Relaxed structures: amorphous As50Sn13Te37

A learned potential made each cell by melting and quenching, and DFT then relaxed it at 0 K.

A cell of the glass, with its volume free (As50Sn13Te37), relaxed in r2SCAN+rVV10:
100
Lattice="14.4357 0 0 0 14.4357 0 0 0 14.4357" pbc="T T T"
Te 9.801 3.942 0.41
Te 3.399 11.362 0.524
Sn 0.63 2.972 0.927
As 10.962 8.487 0.903
As 6.854 3.605 1.038
As 9.578 10.571 1.092
Te 14.139 12.586 1.22
Te 7.509 7.437 1.386
Te 4.116 3.946 1.484
Te 12.951 4.8 1.817
As 5.205 10.12 1.992
Te 6.086 0.163 2.135
Sn 3.309 1.216 2.441
As 11.543 1.521 2.508
Sn 9.608 5.903 2.725
Te 3.968 7.863 2.828
As 12.373 9.177 2.858
As 2.654 12.405 2.912
Te 9.908 14.004 2.904
As 0.084 6.553 2.964
Te 14.027 0.767 3.31
As 1.207 10.459 3.444
As 8.921 11.11 3.379
As 7.382 9.023 3.505
As 4.931 11.794 3.8
Te 7.622 4.133 4.207
Sn 4.471 4.838 4.28
As 12.51 7.142 4.352
Te 1.334 4.945 4.623
As 10.909 10.229 4.587
Te 12.376 12.496 4.637
As 11.264 2.767 4.652
As 2.72 8.988 4.796
Sn 6.59 1.311 5.146
Te 3.714 2.086 5.285
Te 8.803 7.848 5.351
As 13.628 2.335 5.459
As 0.229 11.343 5.563
Te 1.803 13.577 5.616
As 4.676 10.233 5.65
As 13.942 8.533 5.848
Te 9.958 0.918 6.022
Te 8.096 11.909 6.478
As 7.572 5.27 6.629
Sn 1.665 6.995 6.705
As 9.97 4.72 6.908
As 4.376 6.527 7.134
Sn 3.59 12.118 7.284
As 13.198 0.8 7.378
Te 6.091 13.663 7.462
As 12.907 4.763 7.694
As 10.899 7.822 7.717
Te 6.499 3.047 7.848
Sn 7.136 9.365 7.838
As 12.89 9.164 7.936
Sn 10.894 11.64 7.872
As 9.858 2.575 8.098
Te 1.211 1.411 8.276
As 4.201 4.314 8.254
Te 1.995 9.456 8.451
As 12.277 2.615 8.818
As 10.969 5.695 8.989
As 4.303 8.256 9.021
Te 0.564 5.51 9.139
Te 9.742 9.348 9.518
Te 7.308 6.757 9.84
As 2.863 12.998 9.768
Te 4.589 0.517 9.978
As 8.83 0.278 10.236
As 5.204 5.3 10.327
Sn 14.163 8.124 10.391
Te 6.6 11.062 10.386
Te 11.054 13.309 10.409
As 0.651 1.355 10.812
As 3.4 6.901 10.925
As 8.362 3.819 11.08
Te 3.918 11.103 11.223
As 2.913 2.089 11.447
Sn 13.669 3.648 11.523
As 6.001 3.466 11.849
As 9.654 1.92 11.907
Te 0.434 11.401 11.859
Te 12.304 6.615 12.306
Sn 7.203 8.73 12.254
As 9.322 11.749 12.325
As 7.733 13.597 12.254
As 8.832 5.465 12.916
Te 1.646 4.628 12.988
Te 4.389 8.152 12.978
Sn 0.401 13.987 13.187
Te 0.276 7.084 13.524
As 11.967 9.935 13.492
Te 3.036 0.577 13.618
As 6.401 5.202 13.638
Te 12.931 1.703 13.688
As 8.803 0.711 13.906
As 14.317 10.341 14.212
Te 7.33 11.16 14.218
As 10.954 12.139 14.202
As 6.475 1.485 14.301

A cell of the glass, with its volume free (As50Sn13Te37), relaxed in r2SCAN+rVV10:
100
Lattice="14.4662 0 0 0 14.4662 0 0 0 14.4662" pbc="T T T"
Te 13.643 8.207 0.18
As 1.783 5.546 0.38
Te 9.771 7.505 0.38
As 11.475 4.198 0.502
As 7.961 5.508 0.51
Sn 5.407 8.345 0.554
As 2.67 9.154 0.641
Te 5.311 3.701 0.786
As 9.177 3.367 0.988
As 12.884 12.037 1.094
Te 12.709 2.08 1.411
As 3.916 5.758 1.598
As 9.282 13.698 1.657
As 3.775 12.775 1.953
As 1.014 8.024 2.086
Te 8.322 11.285 2.122
As 5.245 0.301 2.32
As 1.997 1.721 2.267
As 12.499 10.057 2.602
As 1.448 13.768 2.562
Sn 0.235 3.941 2.843
As 11.534 13.394 2.75
As 10.031 7.87 2.998
Te 11.995 6.076 3.485
Te 8.9 3.517 3.604
Te 0.449 10.173 3.612
As 3.02 4.847 3.726
As 8.076 6.634 3.849
Te 6.427 8.73 3.789
As 3.779 1.466 3.914
Te 4.063 11.273 4.05
As 5.133 3.575 4.166
As 11.091 11.432 4.225
Te 6.833 0.095 4.387
Te 10.884 1.668 4.451
Sn 6.853 11.735 4.502
As 3.08 7.137 4.598
Te 1.253 13.507 5.148
Te 14.043 3.234 5.599
As 0.939 6.792 5.744
As 9.772 14.01 5.826
As 12.947 11.804 5.863
As 11.564 5.541 6.019
As 4.969 6.865 6.169
Te 9.214 7.004 6.192
As 10.223 3.396 6.407
As 1.54 4.563 6.723
Te 5.216 3.218 6.757
As 4.466 9.2 6.875
As 8.144 11.559 6.869
Te 12.144 14.1 6.988
Sn 2.778 0.868 7.082
As 8.306 0.833 7.358
As 1.141 8.485 7.551
Te 11.996 10.003 7.552
Sn 7.814 4.6 7.715
Te 4.62 13.049 7.695
Te 6.915 9.378 7.897
As 3.989 5.989 8.302
As 7.171 13.255 8.376
As 11.499 2.737 8.496
As 13.767 7.069 8.487
As 3.226 8.289 8.859
Te 0.741 13.569 8.886
Te 0.558 4.85 9.144
Te 10.57 5.152 9.23
As 9.854 1 9.327
Te 6.356 6.449 9.419
Sn 10.49 11.798 9.427
Sn 0.05 10.691 9.602
Te 2.607 2.059 10.035
As 4.982 3.081 10.064
Te 9.711 8.943 10.075
As 8.21 2.601 10.185
Te 5.901 10.446 10.514
Sn 3.109 13.454 10.589
As 6.263 1.058 10.656
Te 13.701 7.845 10.971
Te 2.385 10.522 11.425
Te 12.868 2.044 11.493
Te 12.667 12.051 11.611
Sn 11.117 6.72 11.721
As 7.672 8.9 11.71
Te 8.502 12.865 11.99
Sn 5.279 4.462 12.426
Te 4.528 7.207 12.365
As 8.966 2.827 12.534
As 11.254 3.817 12.472
As 7.976 5.114 12.503
Te 1.995 3.856 12.799
Te 5.923 0.789 13.242
As 2.003 7.512 13.346
Te 1.569 13.983 13.306
As 8.085 10.688 13.416
Te 5.45 10.987 13.471
Sn 13.183 0.094 13.602
Sn 0.785 10.889 13.777
As 11.254 11.284 13.838
As 10.305 13.543 13.832
Sn 3.203 1.689 14.23

A cell of the glass, with its volume free (As50Sn13Te37), relaxed in r2SCAN+rVV10:
100
Lattice="14.5785 0 0 0 14.5785 0 0 0 14.5785" pbc="T T T"
Te 13.937 12.54 0.432
As 7.628 13.763 0.502
As 10.132 10.837 0.987
Sn 14.125 0.811 1.142
As 0.157 6.264 1.213
Te 1.659 9.701 1.168
Te 7.456 1.691 1.291
As 9.882 13.248 1.383
As 11.419 7.752 1.588
As 13.562 4.141 1.682
Te 5.632 12.668 1.789
Sn 4.211 1.067 2.153
Te 3.491 7.792 2.169
Te 11.178 5.211 2.251
Te 8.374 9.423 2.43
Te 2.36 3.413 2.624
Te 7.238 4.796 2.772
As 2.362 13.436 3.132
Te 11.298 1.232 3.274
As 13.056 8.336 3.42
Te 13.022 10.961 3.533
Sn 1.352 10.88 3.783
As 10.313 13.354 3.843
As 0.624 0.262 4.021
As 5.012 5.329 4.036
Sn 7.01 11.283 4.079
Sn 7.874 2.119 4.178
Te 2.066 7.358 4.517
As 4.368 10.78 4.494
As 8.033 13.79 4.587
Sn 9.34 6.221 4.747
Te 14.131 4.51 4.921
Te 5.058 1.482 5.148
As 5.9 7.399 5.117
As 3.849 13.146 5.073
Sn 1.866 2.453 5.204
As 10.413 10.499 5.482
Sn 12.228 2.469 5.661
Te 11.677 8.13 5.666
As 14.508 13.495 5.921
As 5.443 3.943 6.066
As 3.841 7.6 6.48
Te 10.042 4.018 6.569
Te 8.073 10.126 6.601
As 1.733 10.611 6.68
As 4.131 10.043 6.816
As 2.153 13.006 6.929
As 8.435 13.451 7.004
As 10.896 13.732 6.97
Te 7.447 6.484 7.056
Te 3.071 4.228 7.189
As 13.285 5.543 7.232
Te 14.264 1.152 7.378
As 11.748 11.444 7.359
As 0.514 7.175 7.758
Te 8.109 1.371 7.855
As 14.431 3.907 8.639
Te 5.58 12.554 8.909
Te 13.434 8.626 9.161
As 10.308 10.741 9.255
As 11.023 14.496 9.333
As 4.386 1.946 9.379
Sn 1.181 10.31 9.547
As 1.42 5.726 9.603
Te 3.232 8.3 9.894
Sn 6.545 0.438 10.013
Te 13.253 13.143 9.975
Te 2.396 0.474 10.221
As 7.244 3.969 10.164
As 9.383 12.866 10.198
Te 12.546 3.334 10.325
As 5.261 5.385 10.281
Te 9.08 5.791 10.434
As 3.439 12.621 10.404
Sn 6.547 8.98 10.75
As 12.345 5.932 10.868
As 12.077 11.01 10.993
As 3.806 3.583 11.173
As 0.094 6.296 11.595
Te 8.481 0.927 12.069
Te 9.312 8.896 12.15
As 10.663 12.564 12.336
As 0.536 3.999 12.439
Te 0.601 10.279 12.429
As 7.543 3.322 12.534
Te 5.683 6.704 12.523
As 4.709 13.024 12.469
Sn 3.064 8.599 12.824
As 0.796 12.896 12.811
Te 5.357 10.504 13.033
Te 5.097 2.738 13.304
As 11.65 5.751 13.263
Sn 8.627 6.201 13.343
As 8.887 11.179 13.436
Te 11.996 1.507 13.542
As 13.039 3.798 13.862
As 2.854 12.947 14.168
Te 2.233 0.924 14.278
Te 2.03 5.225 14.27
As 13.099 7.479 14.336

A cell of the glass, with its volume free (As50Sn13Te37), relaxed in r2SCAN+rVV10:
100
Lattice="14.5985 0 0 0 14.5985 0 0 0 14.5985" pbc="T T T"
Te 7.901 13.494 0.154
As 1.101 13.963 0.393
Te 0.113 7.81 0.514
Sn 3.557 3.008 0.604
Te 11.948 13.274 0.598
As 8.873 7.701 0.674
Te 0.953 3.99 0.945
As 6.615 8.68 1.08
As 4.57 0.648 1.292
Sn 11.214 1.299 1.318
Te 11.451 5.042 1.314
As 5.292 4.83 1.483
Te 10.872 9.269 1.503
As 4.092 11.76 1.808
As 13.779 1.448 2.031
As 9.032 5.691 2.145
As 2.765 13.863 2.259
Te 7.085 3.182 2.467
As 7.737 10.89 2.617
As 13.428 13.722 2.737
Te 3.306 8.295 2.799
Te 14.056 10.311 2.764
As 5.799 7.513 3.1
As 5.994 12.575 3.196
Te 9.446 0.832 3.386
Sn 12.712 7.762 3.42
As 5.589 1.257 3.473
Te 2.724 5.755 3.761
As 0.213 2.471 4.055
As 9.951 6.301 4.356
As 6.827 9.397 4.401
Te 9.606 11.558 4.405
As 10.892 3.951 4.473
Sn 11.625 13.97 4.846
Te 3.879 2.602 4.909
As 4.977 10.978 4.883
Te 13.388 4.447 5.206
Te 1.188 10.853 5.185
As 13.182 11.116 5.231
As 7.807 5.991 5.634
Te 0.098 0.385 5.658
As 7.848 3.503 5.829
Sn 8.006 13.983 6.039
As 4.039 5.837 6.074
As 1.223 7.682 6.3
Te 12.296 8.878 6.261
As 3.642 8.265 6.587
Sn 3.838 0.426 6.806
As 10.123 3.791 6.806
Sn 8.695 10.126 6.9
As 1.827 5.326 7.086
Te 6.148 11.839 7.084
Te 10.899 1.365 7.208
Sn 13.68 2.337 7.662
As 6.418 3.607 7.845
As 8.717 6.517 7.918
Te 6.518 0.995 8.134
Te 1.36 11.134 8.138
Te 9.823 12.667 8.086
Te 13.2 11.976 8.362
As 0.817 8.585 8.579
Te 2.509 2.035 8.844
Te 12.907 5.863 8.91
As 6.562 7.262 8.934
As 3.262 8.22 9.071
As 8.378 4.364 9.16
As 1.59 14.251 9.25
As 13.704 14.457 9.351
Te 2.837 5.665 9.492
Sn 10.517 9.059 9.863
Te 7.066 9.592 9.978
Te 11.926 3.655 10.315
Sn 8.838 13.196 10.733
As 7.195 5.792 10.817
As 14.4 6.859 10.856
As 6.205 12.84 11.083
As 14.4 3.238 11.188
Te 9.59 1.174 11.511
Te 13.03 9.045 11.479
As 2.284 13.625 11.505
Te 9.554 6.73 11.621
Te 5.408 0.628 11.737
As 13.088 14.016 11.726
As 0.269 12.299 11.776
Te 10.359 11.19 12.004
Te 4.209 3.777 12.579
As 13.838 5.189 12.669
Sn 8.142 9.151 12.7
As 14.036 1.424 12.919
As 1.845 0.847 13.098
As 6.555 11.799 13.298
Te 2.88 10.345 13.39
Sn 7.446 1.532 13.508
Te 5.509 7.411 13.592
As 6.302 4.863 13.775
As 1.348 5.888 13.77
Te 10.599 3.207 13.943
Sn 12.051 7.519 13.925
As 4.288 12.467 14.033
As 0.669 11.671 14.104

A cell of the glass, with its volume free (As50Sn13Te37), relaxed in r2SCAN+rVV10:
100
Lattice="14.4265 0 0 0 14.4265 0 0 0 14.4265" pbc="T T T"
Te 2.338 1.266 0.335
Te 11.281 10.116 0.493
Te 4.301 12.364 0.514
As 14.229 0.68 0.742
As 6.184 6.255 0.879
As 3.845 7.17 1.051
Sn 13.395 8.198 1.122
Te 8.803 4.357 1.347
Sn 10.484 1.848 1.364
Te 13.279 3.013 1.52
As 3.027 4.836 1.55
Te 11.473 6.026 1.612
Te 7.415 8.554 1.636
Te 7.657 0.37 2.034
Te 1.279 9.751 2.045
As 13.557 11.941 2.047
As 6.717 2.849 2.169
Te 0.681 5.911 2.359
As 11.753 13.684 2.477
As 3.555 0.77 2.629
As 2.674 12.866 2.623
Sn 10.176 8.519 2.669
As 14.145 14.163 3.019
Te 5.392 10.464 3.134
As 2.003 7.799 3.698
Te 8.949 11.622 3.675
Te 4.389 5.19 3.817
As 10.492 2.63 4.244
As 2.174 2.041 4.312
Sn 12.945 11.111 4.486
Te 12.564 8.292 4.553
As 3.963 12.22 4.649
As 10.986 12.957 4.695
As 8.11 7.771 4.991
Sn 7.217 13.574 4.98
As 12.832 2.225 5.055
As 10.677 5.05 5.073
As 5.814 8.748 5.114
As 4.325 2.886 5.166
As 2.466 10.355 5.437
As 0.391 5.173 5.499
As 0.493 7.658 5.73
As 1.923 0.14 5.92
Te 8.757 1.551 5.855
As 7.158 5.841 6.194
As 12.634 4.298 6.467
Te 0.362 11.488 6.575
As 5.914 10.534 6.767
Te 12.433 0.476 6.994
As 3.957 7.403 6.982
As 9.239 4.756 7.107
As 9.022 8.547 7.176
As 4.02 0.146 7.296
As 3.83 3.96 7.36
Te 10.828 10.461 7.409
As 0.46 1.301 7.617
As 3.677 9.816 7.593
Te 8.916 12.468 7.643
As 1.435 4.513 7.728
As 6.078 6.907 8.261
As 7.033 9.21 8.509
As 9.813 6.644 8.646
Te 12.38 7.137 8.56
As 3.36 2.002 8.794
Te 2.018 6.848 8.791
As 2.945 12.824 8.753
As 0.754 13.872 9.248
Te 6.756 14.332 9.356
Sn 9.145 1.616 9.754
Te 6.786 3.824 9.974
As 13.704 11.789 10.077
Te 1.252 10.06 10.166
Sn 11.922 9.477 10.269
Te 10.745 13.368 10.274
As 5.223 1.784 10.476
Te 5.123 10.136 10.822
Sn 8.19 11.855 10.834
As 0.441 4.544 10.942
Sn 4.256 6.285 11.029
Te 9.276 9.021 11.096
As 3.49 13.357 11.133
Te 13.392 2.352 11.312
Te 10.324 5.035 11.411
As 1.303 0.1 11.584
Te 2.85 3.797 11.808
As 2.919 11.049 11.982
As 14.226 12.616 12.394
Te 8.976 1.367 12.747
Sn 7.886 4.022 12.739
Te 13.243 7.655 12.667
Te 6.762 6.836 12.84
Te 11.946 13.919 12.811
As 12.013 3.756 13.085
As 14.057 5.195 13.197
Te 2.785 7.713 13.169
Sn 10.256 7.427 13.436
Sn 5.934 9.955 13.755
Te 8.223 11.85 13.799
Sn 6.483 14.26 13.756
Te 5.356 3.179 14.381

A cell of the glass, with its volume free (As50Sn13Te37), relaxed in r2SCAN+rVV10:
100
Lattice="14.4243 0 0 0 14.4243 0 0 0 14.4243" pbc="T T T"
Te 3.029 11.287 0.28
Te 7.343 3.01 0.385
As 9.089 1.134 0.688
Sn 10.201 6.116 0.728
Te 3.901 7.96 0.936
Te 5.52 5.69 1.038
Te 7.644 7.487 1.022
As 3.192 1.645 1.368
Te 0.513 12.312 1.409
Te 0.645 4.621 1.754
As 10.848 2.495 1.9
Te 11.037 8.689 2.029
As 5.565 0.892 2.089
As 13.45 6.809 2.157
Sn 9.67 11.614 2.52
Te 13.913 1.883 2.695
Te 12.489 13.618 2.816
As 3.589 3.58 2.918
Te 8.309 14.378 2.909
As 0.556 8.659 2.991
Te 9.843 4.571 3.11
Te 6.973 10.665 3.132
As 2.323 0.18 3.224
As 4.525 13.472 3.38
As 5.911 2.788 3.656
As 2.286 7.247 4.05
As 8.213 8.576 4.16
Sn 10.511 1.252 4.631
As 12.859 6.496 4.594
Te 2.18 11.136 4.577
As 2.506 2.208 4.748
As 13.385 8.925 4.877
As 13.022 2.494 5.052
Te 0.77 5.492 5.331
As 12.962 12.881 5.278
Te 6.029 7.918 5.46
As 4.785 2.07 5.712
As 4.863 14.067 5.718
As 6.985 5.514 5.933
As 2.627 8.913 5.882
Te 9.817 9.85 5.947
As 7.211 13.381 5.946
As 14.074 0.56 6.153
Te 8.496 2.44 6.338
As 6.283 11.143 6.431
As 10.843 13.615 6.36
As 0.407 8.486 6.864
Sn 2.353 12.823 6.97
As 10.62 5.296 7.236
Te 4.926 4.861 7.468
As 12.148 0.843 7.722
As 8.091 0.234 7.923
As 8.385 6.137 7.909
As 7.938 9.997 7.864
Te 0.512 10.702 8.314
Te 4.383 11.145 8.26
Sn 12.024 11.306 8.351
Te 12.035 7.162 8.472
Te 1.565 2.151 8.656
As 8.018 3.953 8.994
As 0.089 4.303 8.977
As 5.285 7.014 9.002
Te 2.733 7.67 9.048
Te 5.841 0.904 9.126
As 10.505 3.64 9.13
Te 8.793 11.883 9.495
Te 12.978 13.732 9.721
As 10.163 8.532 9.812
As 3.567 4.158 10.445
As 1.621 5.662 10.413
Sn 5.847 12.614 10.459
As 11.823 10.067 10.798
As 13.841 8.644 10.913
Te 2.872 13.176 10.918
As 13.419 3.432 11.05
As 11.464 4.959 11.023
As 4.95 6.044 11.27
Sn 1.099 1.124 11.387
Te 9.246 1.55 11.416
Te 5.999 9.526 11.44
Te 7.241 4.834 11.476
Sn 3.223 9.243 11.562
Te 9.364 7.545 12.134
As 0.734 10.392 12.122
Sn 10.978 13.631 12.076
Sn 6.335 1.929 12.221
As 10.059 3.759 12.714
Te 3.006 3.127 12.837
As 13.258 7.434 13.01
Sn 0.343 4.937 13.146
As 2.48 7.249 13.288
Te 6.055 13.491 13.526
As 3.452 13.626 13.517
Sn 11.104 9.408 13.597
Te 13.124 11.688 13.75
Te 12.758 0.829 13.779
As 0.654 8.752 14.033
Te 9.064 11.507 14.047
As 11.972 3.282 14.185
Sn 6.286 10.247 14.381
